Relaxed surfaces of FeCoP (Pnma)

Miller indices refer to the conventional cell with roughly a = 5.7 Å, b = 3.5 Å, c = 6.5 Å. A slab's termination, or an adsorbate's site, needn't be the most stable one. Unless it was free, the lattice is the bulk crystal's, which may come from another functional.

A (001) slab (8 Co, 8 Fe and 8 P atoms, net moment 17.7 μB), relaxed in RPBE:
24
Lattice="3.5346 0 0 0 5.7636 0 0 0 26.0955" pbc="T T F"
Fe 2.651 5.659 7.235
P 0.884 1.502 7.289
Co 0.884 3.738 7.727
Co 2.651 2.07 8.553
P 2.651 4.234 8.917
Fe 0.884 0.249 9.233
Fe 0.884 3.028 10.329
P 2.651 1.382 10.614
Co 2.651 4.933 10.96
Co 0.884 0.779 11.857
P 0.884 4.337 12.186
Fe 2.651 2.67 12.472
Fe 2.651 5.552 13.624
P 0.884 1.455 13.91
Co 0.884 3.661 14.238
Co 2.651 2.051 15.136
P 2.651 4.264 15.482
Fe 0.884 0.146 15.767
Fe 0.884 3.131 16.862
P 2.651 1.352 17.179
Co 2.651 4.951 17.543
Co 0.884 0.856 18.369
P 0.884 4.384 18.806
Fe 2.651 2.777 18.86

A (001) slab with H added as an adsorbate (16 Co, 16 Fe, 1 H and 16 P atoms, net moment 35.5 μB), relaxed in RPBE with the first 24 atoms held:
49
Lattice="3.5346 5.7636 0 -3.5346 5.7636 0 0 0 26.0955" pbc="T T F"
P 0.884 1.502 6.039
Fe -0.884 5.659 5.985
Fe 2.651 5.659 5.985
P 0.884 7.266 6.039
Co 0.884 3.738 6.477
Co 0.884 9.502 6.477
Co -0.884 2.07 7.303
Co -0.884 7.833 7.303
P -0.884 4.234 7.667
P -0.884 9.998 7.667
Fe -2.651 6.013 7.983
Fe 0.884 6.013 7.983
Fe 0.884 3.028 9.079
Fe 0.884 8.791 9.079
P -0.884 7.146 9.364
P 2.651 7.146 9.364
Co -0.884 4.933 9.71
Co 2.651 4.933 9.71
Co -2.651 6.543 10.607
Co 0.884 6.543 10.607
P -2.651 4.337 10.936
P 0.884 4.337 10.936
Fe -0.884 2.67 11.222
Fe -0.884 8.434 11.222
Fe -0.884 5.549 12.366
Fe 2.651 5.552 12.379
P 0.869 1.455 12.657
P 0.898 7.219 12.657
Co 0.885 3.662 12.993
Co 0.882 9.426 12.993
Co -0.884 7.812 13.839
Co -0.884 2.049 13.918
P -0.884 4.251 14.207
P -0.884 10.034 14.248
Fe -2.651 5.919 14.527
Fe 0.884 5.919 14.527
Fe 0.938 3.094 15.623
Fe 0.83 8.857 15.623
P -0.884 7.059 15.841
P 2.651 7.13 15.995
Co -0.884 4.891 16.25
Co 2.651 4.98 16.322
Co -2.575 6.602 17.163
Co 0.808 6.602 17.163
Fe -0.884 2.791 17.647
P -2.647 4.369 17.567
P 0.88 4.369 17.567
Fe -0.884 8.529 17.622
H -0.884 7.087 18.391
